Relaxed structures: P63/mmc InGaO3(0001) on Fd-3m Si(111)

4 cells of InGaO3(0001) on 3 of Si(111), with [2-1-10] along [1-21]; the film is strained by +0.1% and +0.1% in the plane and +0.0% along its normal. The learned potential PET-MAD placed the film on the substrate, for up to three pairs of terminations. DFT then relaxed up to 6 Å on each side of the interface, with the rest of the substrate held and the rest of the film rigid, and the same atoms of each slab alone.

The strained slab of P63/mmc InGaO3(0001) alone (12 Ga, 12 In and 36 O atoms), relaxed in r2SCAN+rVV10:
60
Lattice="0 6.6516 0 -5.7604 -3.3258 0 0 0 33.6" pbc="T T F"
O -5.718 -1.004 7.221
O -5.718 2.322 7.221
Ga -0.022 0.659 7.914
Ga -0.022 3.985 7.914
O -0.446 0.66 9.681
O -0.446 3.986 9.681
O -3.428 -1.003 9.758
O -3.428 2.323 9.758
In -2.464 0.66 10.716
In -2.464 3.986 10.716
In -5.261 -1.003 10.88
In -5.261 2.323 10.88
O -1.442 2.323 11.804
O -1.442 5.649 11.804
O -4.345 0.66 11.88
O -4.345 3.986 11.881
O -5.29 -1.002 13.797
Ga -4.33 0.661 13.796
O -2.409 0.661 13.797
O -5.29 2.324 13.797
Ga -1.45 2.324 13.796
Ga -4.33 3.987 13.796
O -2.409 3.986 13.797
Ga -1.45 5.649 13.796
O -4.33 0.662 15.751
O -1.449 2.325 15.751
O -4.33 3.988 15.751
O -1.449 5.651 15.751
In -5.289 -1.002 16.802
In -2.409 0.661 16.802
In -5.289 2.324 16.802
In -2.409 3.987 16.802
O -3.368 -1.003 17.852
O -0.488 0.66 17.852
O -3.368 2.323 17.852
O -0.488 3.986 17.852
O -5.288 -1.003 19.808
Ga -3.368 -1.002 19.808
O -2.408 0.66 19.808
Ga -0.488 0.661 19.808
O -5.288 2.323 19.808
Ga -3.368 2.324 19.808
O -2.408 3.986 19.808
Ga -0.488 3.987 19.808
O -3.355 -1.003 21.725
O -3.355 2.323 21.725
O -0.503 0.659 21.802
O -0.503 3.985 21.802
In -2.443 0.66 22.73
In -2.443 3.986 22.73
In -5.239 -1.002 22.886
In -5.239 2.323 22.886
O -4.28 0.661 23.838
O -4.28 3.987 23.838
O -1.498 2.324 23.928
O -1.498 5.649 23.928
Ga -1.892 -1.002 25.706
Ga -1.892 2.324 25.706
O -1.967 0.661 26.405
O -1.967 3.987 26.405
